Relaxed structures: amorphous Sb12Ge7Se81

A learned potential made each cell by melting and quenching, and DFT then relaxed it at 0 K.

A cell of the glass, with its volume free (7 Ge, 12 Sb and 81 Se atoms), relaxed in r2SCAN+rVV10:
100
Lattice="14.7029 0 0 0 14.7029 0 0 0 14.7029" pbc="T T T"
Se 2.264 8.458 0.044
Se 14.637 11.866 0.184
Se 9.332 5.913 0.316
Se 12.548 6.116 0.257
Ge 5.575 12.159 0.281
Sb 6.184 0.947 0.644
Se 0.081 5.5 0.632
Ge 5.21 4.496 0.771
Se 10.261 14.507 0.79
Se 1.39 0.718 0.939
Ge 9.175 12.374 0.909
Sb 8.944 3.434 0.972
Se 12.064 8.245 1.163
Se 3.5 11.564 1.199
Se 13.874 0.425 1.683
Se 7.068 12.807 2.029
Se 10.289 10.77 2.099
Se 3.722 5.592 2.232
Se 6.845 3.902 2.417
Se 4.351 0.799 2.483
Sb 5.739 7.119 2.986
Se 0.682 9.866 2.972
Se 10.437 3.123 3.106
Se 0.532 7.526 3.195
Se 1.113 4.367 3.829
Se 14.043 1.024 3.931
Se 13.434 10.783 3.869
Se 13.691 3.396 3.979
Se 10.7 13.149 4.03
Se 4.045 8.793 4.076
Se 12.159 6.754 4.249
Sb 2.238 13.451 4.186
Sb 5.803 0.109 4.529
Se 9.888 6.522 4.61
Se 7.628 10.051 4.764
Se 9.528 4.19 4.955
Se 2.23 1.203 5.191
Se 4.496 12.665 5.169
Se 6.293 6.188 5.355
Se 11.149 0.344 5.47
Ge 0.92 7.329 5.528
Se 9.85 9.745 5.512
Se 1.808 5.162 5.95
Ge 5.109 8.11 6.073
Se 14.15 11.025 6.103
Se 10.396 11.906 6.095
Se 4.36 1.526 6.173
Se 0.551 13.105 6.191
Se 13.177 7.36 6.385
Se 9.198 1.042 6.499
Se 6.469 9.899 6.804
Se 1.785 9.068 6.907
Se 13.369 5.429 7.757
Se 3.539 7.734 7.844
Se 5.84 4.429 8.387
Se 12.687 13.228 8.445
Se 5.824 14.127 8.36
Se 9.247 14.697 8.642
Se 3.753 11.21 8.734
Se 1.746 1.836 8.97
Se 14.191 2.446 9.124
Se 9.332 9.142 9.153
Se 2.68 13.272 9.158
Se 10.519 3.409 9.251
Se 9.801 5.632 9.273
Se 11.43 0.301 9.408
Se 9.977 11.351 9.412
Se 7.026 2.735 9.47
Se 7.07 12.475 9.473
Sb 12.109 6.817 9.68
Se 1.621 5.665 9.786
Se 12.373 11.424 9.905
Se 5.41 1.097 9.991
Se 5.306 5.916 10.14
Se 5.329 11.116 10.431
Sb 0.707 12.206 10.487
Ge 0.058 4.13 10.712
Se 3.46 5.016 11.219
Se 8.629 8.529 11.3
Sb 2.189 1.145 11.456
Se 12.873 5.248 11.607
Se 0.085 14.349 11.831
Sb 10.14 3.322 11.879
Se 8.542 1.234 12.149
Se 2.379 10.927 12.063
Se 10.572 7.779 12.381
Se 13.812 8.965 12.417
Se 0.97 3.11 12.645
Se 12.089 1.947 12.917
Sb 10.576 14.531 12.897
Se 7.81 5.537 13.249
Se 8.581 11.774 13.334
Se 5.306 13.993 13.505
Ge 0.819 10.041 13.624
Se 1.502 6.48 13.747
Sb 11.715 9.773 13.769
Se 6.731 10.411 13.842
Se 4.627 2.696 14.093
Se 5.791 6.36 14.113
Sb 2.098 13.218 14.279

A cell of the glass, with its volume free (7 Ge, 12 Sb and 81 Se atoms), relaxed in r2SCAN+rVV10:
100
Lattice="14.3861 0 0 0 14.3861 0 0 0 14.3861" pbc="T T T"
Sb 8.461 5.963 0.097
Sb 1.873 2.204 0.388
Ge 4.503 5.039 0.561
Se 7.313 8.669 0.576
Se 12.014 12.077 0.655
Se 12.14 1.455 0.838
Se 4.249 1.394 0.924
Se 0.198 7.104 1.242
Se 3.029 10.623 1.206
Se 13.381 14.009 1.335
Se 11.344 5.32 1.425
Se 9.213 13.738 1.467
Se 13.708 4.957 1.586
Se 3.831 7.08 1.609
Se 8.481 11.457 1.572
Se 5.156 3.327 2.092
Ge 6.087 7.624 2.265
Se 10.445 8.497 2.505
Se 7.032 5.577 2.878
Se 9.626 10.538 3.428
Se 2.81 11.501 3.362
Se 1.75 3.925 3.498
Se 12.53 8.25 3.554
Ge 8.325 14.226 3.607
Se 10.615 5.079 3.663
Se 5.929 9.33 3.904
Se 10.65 2.783 4.089
Sb 13.652 11.571 4.081
Se 7.446 1.961 4.158
Se 6.53 12.82 4.192
Se 12.991 2.314 4.316
Se 3.681 0.599 4.438
Se 1.322 10.037 4.465
Sb 3.668 5.331 4.598
Sb 14.117 5.033 4.869
Se 10.158 13.714 5.141
Se 0.376 13.654 5.274
Sb 5.889 0.445 5.741
Se 12.015 7.48 5.775
Se 7.421 4.991 5.886
Se 5.448 8.132 5.856
Sb 2.095 1.975 5.95
Se 1.739 6.752 5.956
Se 12.152 10.967 6.124
Se 7.595 7.26 6.384
Se 3.955 3.709 6.722
Se 13.293 9.106 6.938
Se 3.982 12.188 6.873
Se 9.009 0.061 7.03
Sb 12.869 1.767 7.001
Se 8.887 10.774 7.141
Ge 1.716 12.969 7.147
Se 10.585 2.908 7.364
Se 14.175 4.051 7.355
Se 7.654 12.575 7.93
Se 1.89 0.66 8.279
Se 7.354 4.582 8.314
Sb 2.25 5.532 8.402
Se 0.558 11.469 8.61
Se 4.221 7.227 8.697
Se 7.341 2.328 8.806
Se 2.115 9.681 8.793
Se 11.825 13.042 8.949
Se 5.145 1.421 9.013
Se 9.692 9.581 8.994
Ge 3.949 11.165 9.061
Se 11.314 6.517 9.312
Se 6.031 10.117 9.373
Se 11.346 2.412 9.602
Se 0.504 7.015 9.738
Sb 9.98 0.147 10.118
Ge 11.186 11.115 10.116
Se 2.3 3.49 10.199
Se 9.406 5.812 10.479
Sb 13.179 5.289 10.643
Se 3.437 12.945 10.587
Se 4.482 2.99 10.676
Se 5.076 6.54 10.824
Se 12.986 9.704 10.753
Sb 5.955 8.874 11.746
Se 6.851 13.856 11.806
Se 8.469 2.772 11.929
Se 9.812 11.812 11.952
Se 14.274 11.084 12.149
Se 14.019 0.286 12.245
Se 9.147 7.349 12.253
Se 1.914 0.997 12.441
Se 3.538 9.505 12.45
Se 10.865 13.867 12.467
Ge 3.923 11.833 12.619
Se 12.592 6.793 12.728
Se 6.58 1.628 12.797
Se 12.788 2.113 12.863
Se 6.212 5.256 13.299
Se 0.467 7.154 13.293
Se 6.206 12.247 13.37
Se 2.645 4.427 13.648
Se 9.65 3.52 13.803
Se 13.567 10.521 14.339
Se 2.32 12.512 14.254

A cell of the glass, with its volume free (7 Ge, 12 Sb and 81 Se atoms), relaxed in r2SCAN+rVV10:
100
Lattice="14.619 0 0 0 14.619 0 0 0 14.619" pbc="T T T"
Se 3.836 8.313 0.107
Se 8.113 1.979 0.276
Se 14.148 13.042 0.283
Se 4.548 1.95 0.412
Se 6.296 11.465 0.515
Sb 11.908 11.508 0.705
Se 12.232 1.681 0.793
Se 5.933 7.477 0.812
Se 9.655 9.536 1.123
Se 13.159 5.859 1.433
Se 13.357 9.545 1.637
Se 2.043 11.135 1.637
Se 14.176 2.499 1.852
Se 9.028 6.218 1.891
Ge 6.372 9.534 1.95
Sb 11.437 7.666 2.032
Se 2.286 5.381 2.111
Ge 2.979 9.033 2.231
Se 9.104 13.432 2.244
Se 4.286 13.784 2.517
Se 11.396 13.08 2.765
Se 8.866 4.288 3.148
Se 1.532 7.363 3.177
Se 8.438 9.556 3.154
Sb 5.985 0.986 3.256
Sb 12.793 3.97 3.559
Se 5.222 4.64 3.717
Se 4.788 9.517 3.693
Ge 1.73 11.89 3.86
Se 7.791 12.544 3.988
Se 14.307 13.096 4.068
Se 4.305 2.594 4.461
Se 11.783 7.552 4.645
Se 3.574 13.136 4.693
Se 7.285 4.882 4.828
Sb 13.347 10.785 4.822
Se 0.257 4.762 4.963
Se 1.23 9.957 5.141
Se 12.705 1.707 5.257
Se 6.97 14.339 5.32
Se 9.782 7.09 5.745
Se 7.044 9.772 5.936
Se 0.32 1.696 6.02
Se 3.884 7.446 6.173
Se 9.763 1.462 6.684
Sb 10.959 3.753 6.663
Se 13.781 5.635 6.877
Se 9.073 9.093 6.903
Se 0.453 14.241 7.132
Se 5.901 7.987 7.195
Se 13.075 11.426 7.357
Se 2.13 7.992 7.674
Se 2.898 4.072 7.781
Sb 5.516 4.34 7.756
Se 6.034 1.801 7.872
Se 9.644 13.15 7.878
Se 4.14 13.308 8.126
Sb 11.945 9.251 8.221
Se 12.997 3.964 8.329
Ge 8.319 2.24 8.369
Se 8.862 4.531 8.369
Ge 2.56 6.063 9.022
Se 11.539 13.874 8.952
Se 3.247 0.594 9.188
Se 8.898 11.277 9.264
Se 0.954 0.1 9.398
Se 5.914 12.53 9.435
Se 13.977 8.454 9.6
Sb 0.756 10.663 9.674
Se 5.518 10.241 9.939
Se 4.681 6.734 9.996
Se 10.801 6.224 10.229
Se 10.858 10.514 10.233
Se 5.621 4.611 10.352
Se 8.376 1.083 10.475
Se 0.907 5.608 10.616
Ge 10.666 0.575 10.742
Se 8.85 7.452 10.762
Se 12.177 2.359 11.115
Se 13.754 11.971 11.24
Se 2.107 9.321 11.549
Sb 2.419 3.63 11.557
Se 12.036 7.313 11.958
Se 5.115 10.032 12.214
Se 2.727 12.527 12.695
Se 4.144 1.156 12.762
Se 8.433 6.469 12.798
Se 11.009 13.933 12.766
Sb 13.181 0.723 12.97
Se 2.076 0.196 13.132
Se 3.764 5.164 13.183
Se 7.243 10.531 13.227
Ge 0.507 11.755 13.153
Se 9.573 2.788 13.265
Se 0.674 9.373 13.438
Se 0.678 3.359 13.484
Se 10.684 6.526 13.76
Sb 1.477 5.775 14.258
Se 11.258 3.901 14.475
Se 6.229 3.455 14.609

A cell of the glass, with its volume free (7 Ge, 12 Sb and 81 Se atoms), relaxed in r2SCAN+rVV10:
100
Lattice="14.6538 0 0 0 14.6538 0 0 0 14.6538" pbc="T T T"
Sb 2.549 1.409 0.396
Sb 1.218 11.997 0.747
Se 13.31 12.675 0.99
Se 7.255 14.382 1.029
Sb 2.375 8.15 1.072
Se 5.093 13.451 1.122
Se 11.675 9.345 1.275
Se 9.33 9.481 1.53
Se 0.304 1.525 1.982
Se 10.549 2.912 2.051
Se 12.135 7.193 2.112
Se 0.663 9.814 2.079
Se 7.151 6.277 2.226
Se 6.182 8.423 2.311
Se 10.333 0.566 2.407
Se 8.765 11.341 2.854
Sb 4.75 4.389 2.987
Se 0.532 4.502 3.148
Se 4.021 8.146 3.14
Se 12.846 12.006 3.187
Se 6.884 2.888 3.338
Se 0.788 6.806 3.777
Se 3.364 2.27 3.933
Se 11.55 3.803 3.963
Se 5.897 14.367 4.136
Se 13.192 7.343 4.209
Se 2.846 12.589 4.261
Se 5.181 12.229 4.368
Se 9.244 0.338 4.458
Se 14.136 13.329 4.625
Se 13.148 0.799 4.745
Se 9.929 5.331 4.732
Se 1.466 3.282 4.909
Se 8.928 10.946 5.167
Se 5.22 5.466 5.312
Ge 6.725 3.648 5.583
Ge 11.141 0.258 5.922
Sb 1.638 10.812 5.893
Se 7.068 9.812 6.06
Se 7.946 7.66 6.434
Se 3.577 9.173 6.386
Se 8.826 4.343 6.536
Sb 4.471 0.445 6.662
Se 11.272 12.877 7.117
Se 6.233 2.176 7.395
Se 2.364 5.694 7.436
Se 12.984 6.006 7.384
Se 13.589 9.625 7.413
Se 7.859 13.276 7.466
Se 10.954 1.795 7.693
Sb 0.996 14.421 7.712
Se 5.55 12.953 7.815
Se 9.71 8.219 7.926
Se 14.438 2.754 7.991
Se 2.197 12.075 8.088
Ge 0.293 5.046 8.355
Sb 2.604 8.025 8.543
Se 5.845 5.652 8.751
Se 3.004 0.884 8.869
Se 13.221 7.77 8.888
Se 13.846 11.169 9.147
Se 8.268 0.111 9.28
Sb 11.413 14.431 9.285
Se 5.06 7.727 9.493
Se 14.115 14.308 9.803
Se 11.604 11.039 10.04
Se 9.011 7.788 10.09
Se 7.461 10.914 10.21
Se 10.193 5.678 10.289
Se 11.697 2.64 10.607
Sb 14.375 2.608 10.604
Se 6.165 4.338 10.639
Se 0.036 5.261 10.678
Se 3.997 10.635 10.813
Sb 6.893 13.349 11.03
Se 3.965 3.655 11.197
Se 1.622 7.87 12.026
Se 6.084 10.235 11.97
Se 12.461 8.173 12.128
Se 11.817 10.438 12.288
Se 9.037 13.794 12.451
Se 10.527 5.678 12.598
Ge 2.501 10.036 12.591
Se 4.387 0.812 12.652
Se 0.699 11.496 12.877
Ge 11.49 2.59 12.962
Se 0.921 0.472 13.235
Se 9.406 3.697 13.307
Ge 4.127 4.407 13.439
Se 14.383 7.833 13.425
Se 4.307 13.323 13.552
Se 4.688 6.707 13.655
Se 13.391 3.726 13.798
Se 11.801 0.477 14.013
Sb 7.038 5.787 14.279
Se 6.036 3.373 14.445
Se 8.475 12.772 14.478
Ge 13.904 1.495 14.556
Se 2.179 3.982 14.644
Se 3.809 10.047 14.573

A cell of the glass, with its volume free (7 Ge, 12 Sb and 81 Se atoms), relaxed in r2SCAN+rVV10:
100
Lattice="14.5125 0 0 0 14.5125 0 0 0 14.5125" pbc="T T T"
Se 0.438 14.441 0.161
Sb 0.079 5.645 0.473
Se 12.169 10.863 0.464
Se 11.24 7.146 0.603
Se 2.628 5.38 1.133
Se 5.396 11.463 1.115
Sb 10.404 4.795 1.329
Se 7.82 5.113 1.334
Sb 2.804 11.667 1.432
Se 8.667 12.608 1.459
Se 14.027 10.952 1.924
Se 7.558 8.467 2.194
Se 0.809 0.833 2.289
Se 7.844 2.977 2.325
Se 12.17 14.411 2.424
Se 4.322 1.651 2.519
Se 13.891 4.166 2.578
Se 11.172 8.214 2.759
Se 0.604 7.85 2.991
Ge 5.983 10.047 2.969
Ge 10.155 13.346 3.13
Sb 6.849 13.532 3.113
Se 2.82 14.429 3.1
Ge 13.115 12.521 3.531
Se 4.101 8.785 3.608
Se 2.776 10.701 3.925
Ge 0.287 5.771 4.055
Se 10.298 6.493 4.154
Se 11.107 11.501 4.306
Se 8.806 0.232 4.45
Se 4.336 2.733 4.592
Ge 7.63 3.68 4.639
Se 6.254 5.643 4.616
Sb 7.955 7.632 4.623
Se 6.784 11.453 4.713
Se 2.36 5.239 5.039
Sb 13.597 8.686 4.951
Se 0.424 12.572 5.017
Se 0.519 1.945 5.484
Sb 12.413 2.503 5.527
Se 6.29 1.971 5.666
Se 9.569 4.009 5.895
Se 13.319 6.239 5.868
Se 11.925 0.04 6.381
Se 0.971 9.429 6.689
Sb 14.436 14.389 7.019
Se 5.375 8.168 7.149
Se 3.808 14.138 7.136
Sb 1.314 4.555 7.318
Se 8.815 12.581 7.375
Se 12.513 11.219 7.821
Se 3.666 3.598 7.912
Se 7.696 5.436 7.897
Se 12.292 3.442 7.971
Se 5.671 10.155 8.347
Se 7.719 14.396 8.424
Sb 10.362 1.742 8.47
Ge 3.131 1.403 8.573
Se 0.425 8.149 8.563
Se 2.194 6.603 8.743
Se 5.725 6.5 8.772
Se 9.429 8.551 8.921
Se 3.385 10.479 8.923
Se 10.347 11.534 8.863
Se 14.12 12.467 8.868
Se 7.155 3.397 9.079
Sb 5.329 13.418 9.192
Se 0.886 1.171 9.272
Se 9.563 6.451 9.614
Se 11.543 0.234 10.262
Se 4.734 1.154 10.324
Se 13.061 5.546 10.326
Se 9.072 3.102 10.354
Se 12.283 9.166 10.724
Se 3.061 10.418 11.243
Sb 0.883 4.717 11.258
Se 8.629 12.592 11.349
Se 6.92 8.229 11.406
Se 2.333 12.624 11.536
Se 8.041 6.243 11.608
Se 12.665 1.634 11.776
Se 12.158 7.088 11.841
Se 13.982 10.431 11.754
Se 4.27 4.795 12.168
Se 1.297 7.046 12.375
Se 6.67 13.317 12.361
Se 9.464 10.785 12.694
Se 12.794 12.013 13.043
Se 7.049 2.689 13.163
Se 10.525 4.303 13.244
Se 7.607 9.549 13.263
Se 3.652 13.639 13.278
Se 2.171 0.943 13.431
Se 11.069 2.005 13.459
Se 0.097 3.521 13.457
Ge 3.243 6.415 13.625
Se 4.824 3.241 13.845
Se 7.24 0.549 13.974
Se 4.373 8.473 13.981
Se 2.297 9.512 14.478

A cell of the glass, with its volume free (7 Ge, 12 Sb and 81 Se atoms), relaxed in r2SCAN+rVV10:
100
Lattice="14.4152 0 0 0 14.4152 0 0 0 14.4152" pbc="T T T"
Se 14.134 4.331 0.221
Se 3.795 9.674 0.154
Se 5.145 13.876 0.168
Ge 7.878 3.312 0.498
Se 11.482 12.681 0.545
Se 5.81 10.778 0.561
Se 2.321 11.519 0.552
Se 9.875 4.633 0.752
Se 13.935 9.758 1.125
Se 12.595 0.221 1.169
Sb 3.861 3.199 1.17
Se 8.349 1.126 1.339
Se 0.925 6.167 1.281
Se 12.069 8.317 1.732
Se 6.126 4.355 1.766
Se 9.049 6.538 1.838
Se 0.374 14.063 1.838
Se 12.985 3.515 2.061
Se 4.226 6.819 2.535
Se 2.437 8.322 2.76
Se 7.402 12.59 3.022
Se 9.677 1.522 3.245
Se 3.947 1.228 3.265
Sb 5.478 10.859 3.324
Se 0.377 2.741 3.429
Se 7.192 8.902 3.546
Se 11.594 8.964 3.912
Se 10.872 12.317 3.956
Se 0.193 13.571 4.133
Se 8.691 3.415 4.301
Se 5.591 7.418 4.376
Se 10.668 4.656 4.506
Se 0.332 11.248 4.458
Sb 6.243 0.722 4.578
Se 1.748 6.913 4.633
Ge 8.755 12.481 4.996
Sb 3.562 3.288 5.102
Se 0.183 4.32 5.156
Se 12.521 7.264 5.271
Se 2.513 11.013 5.383
Se 0.218 8.024 5.978
Se 11.816 12.168 6.113
Se 8.835 0.114 6.243
Se 5.609 11.309 6.156
Se 2.067 1.423 6.257
Se 5.658 2.559 6.386
Se 5.111 13.597 6.416
Se 8.396 10.745 6.594
Se 10.832 10.18 6.802
Ge 10.526 4.873 6.909
Sb 6.666 5.871 7.034
Se 12.984 1.145 7.114
Se 0.301 2.765 7.09
Se 3.766 5.538 7.111
Se 9.316 6.853 7.255
Ge 1.877 11.139 7.695
Se 9.484 2.978 7.896
Se 12.591 4.868 8.049
Se 13.965 10.803 8.035
Se 6.268 8.241 8.103
Sb 8.207 13.422 8.58
Se 2.937 9.254 8.707
Se 2.537 13.22 8.68
Sb 11.741 2.521 9.065
Se 10.754 13.973 9.423
Se 6.972 1.106 9.461
Se 6.768 4.813 9.494
Sb 4.131 5.386 9.659
Se 12.892 7.821 9.81
Se 3.365 2.884 9.862
Sb 7.907 7.396 9.972
Se 5.59 12.019 10.039
Se 0.762 5.024 10.272
Se 9.111 10.207 10.312
Sb 14.002 10.163 10.544
Se 0.031 0.756 10.699
Se 1.264 13.124 10.659
Se 5.328 14.236 10.67
Se 2.126 9.632 10.867
Se 13.367 6.183 11.399
Se 5.922 8.181 11.625
Ge 2.096 3.617 11.736
Se 9.65 3.148 11.777
Ge 10.422 13.952 11.791
Sb 7.242 11.127 12.003
Sb 10.765 9.368 12.237
Se 10.002 6.861 12.507
Se 0.719 1.86 12.641
Se 7.471 2.745 12.613
Se 8.257 13.538 12.561
Se 12.086 12.439 12.694
Se 11.098 1.618 12.806
Se 3.572 4.771 13.169
Se 3.22 13.015 13.449
Se 14.112 8.693 13.491
Se 4.747 1.634 13.716
Se 1.56 7.088 13.69
Se 6.322 7.073 13.672
Ge 8.557 7.687 14.204
Se 9.16 10 14.245
